Relaxed structures: I4/mmm K2HgO2(001) on Pm-3m BaSnO3(100)

5 cells of K2HgO2(001) on 4 of BaSnO3(100), with [120] along [010]; the film is strained by −4.4% and −4.4% in the plane and +2.2% along its normal. The learned potential PET-MAD placed the film on the substrate, for up to three pairs of terminations. DFT then relaxed up to 6 Å on each side of the interface, with the rest of the substrate held and the rest of the film rigid, and the same atoms of each slab alone.

The interface (20 Ba, 15 Hg, 30 K, 90 O and 20 Sn atoms), relaxed in r2SCAN+rVV10:
175
Lattice="8.2465 0 0 0 8.2465 0 0 0 53.76" pbc="T T F"
O 2.059 2.06 6.614
O 6.182 2.06 6.614
O 2.059 6.183 6.614
O 6.182 6.183 6.614
Ba 0.001 4.122 6.738
Ba 4.125 4.122 6.738
Ba 0.001 8.245 6.738
Ba 4.125 8.245 6.738
O 0 2.06 8.675
Sn 2.061 2.059 8.653
O 4.123 2.06 8.675
Sn 6.184 2.059 8.653
O 2.062 4.122 8.675
O 6.185 4.122 8.675
O 0 6.183 8.675
Sn 2.061 6.183 8.653
O 4.123 6.183 8.675
Sn 6.184 6.183 8.653
O 2.062 8.245 8.675
O 6.185 8.245 8.675
O 2.061 2.062 10.724
O 6.184 2.062 10.724
O 2.061 6.185 10.724
O 6.184 6.185 10.724
Ba 4.121 4.12 10.753
Ba 8.244 4.12 10.753
Ba 4.121 8.244 10.753
Ba 8.244 8.244 10.753
O 2.062 0 12.787
O 6.185 0 12.787
O 0 2.062 12.787
Sn 2.062 2.062 12.787
O 4.123 2.062 12.787
Sn 6.185 2.062 12.787
O 2.062 4.123 12.787
O 6.185 4.123 12.787
O 0 6.185 12.787
Sn 2.062 6.185 12.787
O 4.123 6.185 12.787
Sn 6.185 6.185 12.787
Ba 0 0 14.849
Ba 4.123 0 14.849
O 2.062 2.062 14.849
O 6.185 2.062 14.849
Ba 0 4.123 14.849
Ba 4.123 4.123 14.849
O 2.062 6.185 14.849
O 6.185 6.185 14.849
O 2.062 0 16.91
O 6.185 0 16.91
O 0 2.062 16.91
Sn 2.062 2.062 16.91
O 4.123 2.062 16.91
Sn 6.185 2.062 16.91
O 2.062 4.123 16.91
O 6.185 4.123 16.91
O 0 6.185 16.91
Sn 2.062 6.185 16.91
O 4.123 6.185 16.91
Sn 6.185 6.185 16.91
Ba 0 0 18.972
Ba 4.123 0 18.972
O 2.062 2.062 18.972
O 6.185 2.062 18.972
Ba 0 4.123 18.972
Ba 4.123 4.123 18.972
O 2.062 6.185 18.972
O 6.185 6.185 18.972
O 4.127 2.044 21.024
Sn 2.062 2.062 21.015
Sn 6.185 2.062 21.014
O 8.243 2.08 21.023
O 2.08 4.127 21.023
O 6.166 4.13 21.049
Sn 2.062 6.185 21.014
O 4.129 6.204 21.049
O 8.241 6.166 21.049
O 2.044 8.243 21.024
O 6.204 8.241 21.049
Sn 6.185 6.185 21.062
O 2.061 2.063 23.052
O 6.185 2.062 23.059
Ba 4.155 4.158 23.136
Ba 8.212 4.156 23.137
O 2.061 6.184 23.059
Ba 4.158 8.215 23.136
Ba 8.215 8.212 23.137
O 6.185 6.186 23.193
Sn 2.062 2.061 25.032
Sn 6.185 2.063 25.049
Sn 2.062 6.184 25.049
O 6.12 0.042 25.149
O 6.248 4.084 25.148
O 4.083 6.121 25.149
O 0.04 6.249 25.149
O 2.181 0.013 25.168
O 0.013 1.943 25.171
O 4.11 2.181 25.17
O 1.943 4.11 25.173
Sn 6.185 6.187 25.366
O 6.182 6.194 27.408
K 7.255 0.497 27.676
K 5.094 3.649 27.66
K 0.482 5.124 27.675
K 3.634 7.283 27.662
K 2.052 2.082 28.316
O 4.645 1.202 28.527
O 7.707 2.955 28.527
O 2.936 4.675 28.528
O 1.182 7.737 28.527
Hg 6.174 6.188 29.486
Hg 4.629 1.225 30.478
Hg 7.721 2.923 30.478
Hg 2.904 4.654 30.478
Hg 1.206 7.746 30.478
O 6.172 6.19 31.445
O 4.554 1.248 32.452
O 7.795 2.893 32.452
O 2.874 4.574 32.452
O 1.229 7.815 32.452
K 7 0.422 32.803
K 2.052 2.071 32.803
K 5.35 3.721 32.803
K 0.402 5.37 32.803
K 3.701 7.019 32.803
K 4.525 1.247 35.032
K 7.824 2.897 35.032
K 2.876 4.546 35.032
K 6.175 6.195 35.032
K 1.227 7.845 35.032
O 6.999 0.422 35.505
O 2.051 2.071 35.505
O 5.35 3.72 35.505
O 0.402 5.37 35.505
O 3.7 7.019 35.505
Hg 6.998 0.422 37.492
Hg 2.05 2.071 37.492
Hg 5.349 3.721 37.492
Hg 0.401 5.37 37.492
Hg 3.7 7.019 37.492
O 6.999 0.421 39.479
O 2.051 2.071 39.479
O 5.35 3.72 39.479
O 0.402 5.369 39.479
O 3.7 7.018 39.479
K 4.526 1.247 39.949
K 7.824 2.896 39.949
K 2.876 4.545 39.949
K 6.175 6.195 39.949
K 1.227 7.844 39.949
K 6.999 0.423 42.178
K 2.051 2.072 42.178
K 5.35 3.721 42.178
K 0.402 5.371 42.178
K 3.7 7.02 42.178
O 4.521 1.246 42.646
O 7.82 2.895 42.646
O 2.872 4.545 42.646
O 6.171 6.194 42.646
O 1.223 7.843 42.646
Hg 4.527 1.247 44.619
Hg 7.826 2.896 44.619
Hg 2.878 4.545 44.619
Hg 6.177 6.195 44.619
Hg 1.229 7.844 44.619
O 4.532 1.245 46.592
O 7.83 2.894 46.592
O 2.882 4.544 46.592
O 6.181 6.193 46.592
O 1.233 7.842 46.592
K 7.005 0.421 47.111
K 2.058 2.071 47.111
K 5.356 3.72 47.111
K 0.408 5.37 47.111
K 3.707 7.019 47.111

The strained slab of I4/mmm K2HgO2(001) alone (15 Hg, 30 K and 30 O atoms), relaxed in r2SCAN+rVV10:
75
Lattice="8.2465 0 0 0 8.2465 0 0 0 33.6" pbc="T T F"
K 7.008 0.423 7.202
K 2.06 2.072 7.202
K 5.358 3.721 7.201
K 0.41 5.371 7.202
K 3.709 7.02 7.2
O 4.534 1.247 7.693
O 7.832 2.897 7.694
O 2.885 4.546 7.693
O 6.183 6.195 7.693
O 1.235 7.844 7.694
Hg 4.53 1.246 9.664
Hg 7.829 2.896 9.664
Hg 2.881 4.545 9.663
Hg 6.179 6.194 9.664
Hg 1.232 7.843 9.664
O 4.526 1.245 11.632
O 7.824 2.894 11.633
O 2.877 4.544 11.632
O 6.175 6.193 11.632
O 1.227 7.842 11.633
K 7 0.421 12.114
K 2.053 2.07 12.114
K 5.351 3.719 12.114
K 0.403 5.369 12.114
K 3.702 7.018 12.114
K 4.526 1.246 14.343
K 7.825 2.895 14.343
K 2.877 4.544 14.343
K 6.175 6.194 14.343
K 1.227 7.843 14.343
O 7 0.42 14.817
O 2.052 2.07 14.817
O 5.35 3.719 14.817
O 0.403 5.368 14.817
O 3.701 7.018 14.817
Hg 6.999 0.421 16.804
Hg 2.051 2.07 16.804
Hg 5.35 3.719 16.804
Hg 0.402 5.369 16.804
Hg 3.7 7.018 16.804
O 7 0.42 18.79
O 2.052 2.069 18.79
O 5.351 3.718 18.79
O 0.403 5.368 18.79
O 3.701 7.017 18.79
K 4.527 1.245 19.26
K 7.825 2.894 19.26
K 2.877 4.544 19.26
K 6.176 6.193 19.26
K 1.228 7.843 19.26
K 7 0.421 21.489
K 2.052 2.071 21.489
K 5.351 3.72 21.489
K 0.403 5.369 21.489
K 3.701 7.018 21.489
O 4.522 1.245 21.957
O 7.821 2.894 21.957
O 2.873 4.543 21.957
O 6.171 6.192 21.957
O 1.224 7.842 21.957
Hg 4.528 1.245 23.93
Hg 7.827 2.895 23.93
Hg 2.879 4.544 23.93
Hg 6.178 6.193 23.93
Hg 1.23 7.843 23.93
O 4.532 1.244 25.903
O 7.831 2.893 25.903
O 2.883 4.542 25.903
O 6.182 6.191 25.903
O 1.234 7.841 25.903
K 7.006 0.42 26.422
K 2.058 2.069 26.422
K 5.357 3.719 26.422
K 0.409 5.368 26.422
K 3.708 7.017 26.422

The interface (20 Ba, 15 Hg, 30 K, 90 O and 20 Sn atoms), relaxed in r2SCAN+rVV10:
175
Lattice="8.2465 0 0 0 8.2465 0 0 0 53.76" pbc="T T F"
O 4.122 2.059 6.65
O 8.245 2.059 6.65
O 2.064 4.122 6.649
O 6.187 4.122 6.649
O 4.122 6.182 6.65
O 8.245 6.182 6.65
O 2.064 8.245 6.649
O 6.187 8.245 6.649
Sn 2.06 2.06 6.668
Sn 6.183 2.06 6.668
Sn 2.06 6.184 6.668
Sn 6.183 6.184 6.668
Ba 4.122 4.12 8.641
Ba 8.245 4.12 8.641
Ba 4.122 8.243 8.641
Ba 8.245 8.243 8.641
O 2.062 2.061 8.694
O 6.185 2.061 8.694
O 2.062 6.184 8.694
O 6.185 6.184 8.694
O 0.001 2.061 10.75
Sn 2.062 2.06 10.756
O 4.124 2.061 10.75
Sn 6.186 2.06 10.756
O 2.064 4.122 10.751
O 6.187 4.122 10.751
O 0.001 6.184 10.75
Sn 2.062 6.183 10.756
O 4.124 6.184 10.75
Sn 6.186 6.183 10.756
O 2.064 8.245 10.751
O 6.187 8.245 10.751
Ba 0 0 12.811
Ba 4.123 0 12.811
O 2.062 2.062 12.811
O 6.185 2.062 12.811
Ba 0 4.123 12.811
Ba 4.123 4.123 12.811
O 2.062 6.185 12.811
O 6.185 6.185 12.811
O 2.062 0 14.872
O 6.185 0 14.872
O 0 2.062 14.872
Sn 2.062 2.062 14.872
O 4.123 2.062 14.872
Sn 6.185 2.062 14.872
O 2.062 4.123 14.872
O 6.185 4.123 14.872
O 0 6.185 14.872
Sn 2.062 6.185 14.872
O 4.123 6.185 14.872
Sn 6.185 6.185 14.872
Ba 0 0 16.934
Ba 4.123 0 16.934
O 2.062 2.062 16.934
O 6.185 2.062 16.934
Ba 0 4.123 16.934
Ba 4.123 4.123 16.934
O 2.062 6.185 16.934
O 6.185 6.185 16.934
O 2.062 0 18.996
O 6.185 0 18.996
O 0 2.062 18.996
Sn 2.062 2.062 18.996
O 4.123 2.062 18.996
Sn 6.185 2.062 18.996
O 2.062 4.123 18.996
O 6.185 4.123 18.996
O 0 6.185 18.996
Sn 2.062 6.185 18.996
O 4.123 6.185 18.996
Sn 6.185 6.185 18.996
Ba -0.001 0 21.043
Ba 4.124 0 21.032
Ba -0.001 4.123 21.032
Ba 4.124 4.123 21.032
O 2.06 2.068 21.055
O 6.178 2.06 21.056
O 2.069 6.186 21.055
O 6.186 6.178 21.055
O 2.076 0.007 23.094
Sn 6.185 2.048 23.133
Sn 2.048 2.061 23.131
O 4.115 2.068 23.111
O 8.239 2.076 23.095
O 2.068 4.13 23.111
O 6.178 4.115 23.113
O 0.008 6.17 23.094
Sn 2.062 6.198 23.13
O 4.131 6.178 23.112
Sn 6.198 6.184 23.132
O 6.171 8.238 23.094
Ba 4.116 0.007 25.016
Ba 0.006 4.119 25.015
Ba 4.125 4.128 24.988
Ba 8.243 8.237 25.149
O 6.165 2.016 25.17
O 2.021 2.079 25.168
O 2.079 6.224 25.167
O 6.229 6.165 25.169
K 5.82 0.959 27.792
K 1.006 2.382 27.782
K 7.231 5.777 27.791
K 2.425 7.186 27.782
O 8.245 8.202 28.006
K 4.12 4.062 28.337
O 3.347 1.504 28.407
O 6.684 3.303 28.419
O 1.558 4.846 28.405
O 4.89 6.629 28.417
Hg 8.245 8.195 30.01
Hg 3.317 1.493 30.371
Hg 6.687 3.267 30.381
Hg 1.55 4.868 30.369
Hg 4.917 6.63 30.379
O 8.241 8.184 31.98
O 3.296 1.567 32.34
O 1.625 4.88 32.339
O 4.938 6.55 32.349
O 6.609 3.239 32.35
K 5.767 0.761 32.767
K 0.819 2.411 32.767
K 4.117 4.06 32.767
K 7.416 5.709 32.767
K 2.468 7.359 32.767
K 3.292 1.587 34.995
K 6.591 3.236 34.995
K 1.643 4.885 34.995
K 4.941 6.535 34.995
K 8.24 8.184 34.995
O 5.766 0.761 35.469
O 0.818 2.41 35.469
O 4.117 4.06 35.469
O 7.415 5.709 35.469
O 2.467 7.358 35.469
Hg 5.765 0.761 37.456
Hg 0.817 2.411 37.456
Hg 4.116 4.06 37.456
Hg 7.414 5.709 37.456
Hg 2.466 7.359 37.456
O 5.766 0.761 39.443
O 0.818 2.41 39.443
O 4.117 4.059 39.443
O 7.415 5.708 39.443
O 2.468 7.358 39.443
K 3.293 1.586 39.913
K 6.591 3.235 39.913
K 1.643 4.885 39.913
K 4.942 6.534 39.913
K 8.241 8.183 39.913
K 5.766 0.762 42.142
K 0.818 2.411 42.142
K 4.117 4.061 42.142
K 7.416 5.71 42.142
K 2.468 7.359 42.142
O 3.288 1.585 42.61
O 6.587 3.235 42.61
O 1.639 4.884 42.61
O 4.938 6.533 42.61
O 8.236 8.183 42.61
Hg 3.294 1.586 44.583
Hg 6.593 3.236 44.583
Hg 1.645 4.885 44.583
Hg 4.944 6.534 44.583
Hg 8.242 8.183 44.583
O 3.299 1.584 46.556
O 6.597 3.234 46.556
O 1.649 4.883 46.556
O 4.948 6.532 46.556
O 0 8.182 46.556
K 5.772 0.761 47.075
K 0.825 2.41 47.075
K 4.123 4.06 47.075
K 7.422 5.709 47.075
K 2.474 7.358 47.075
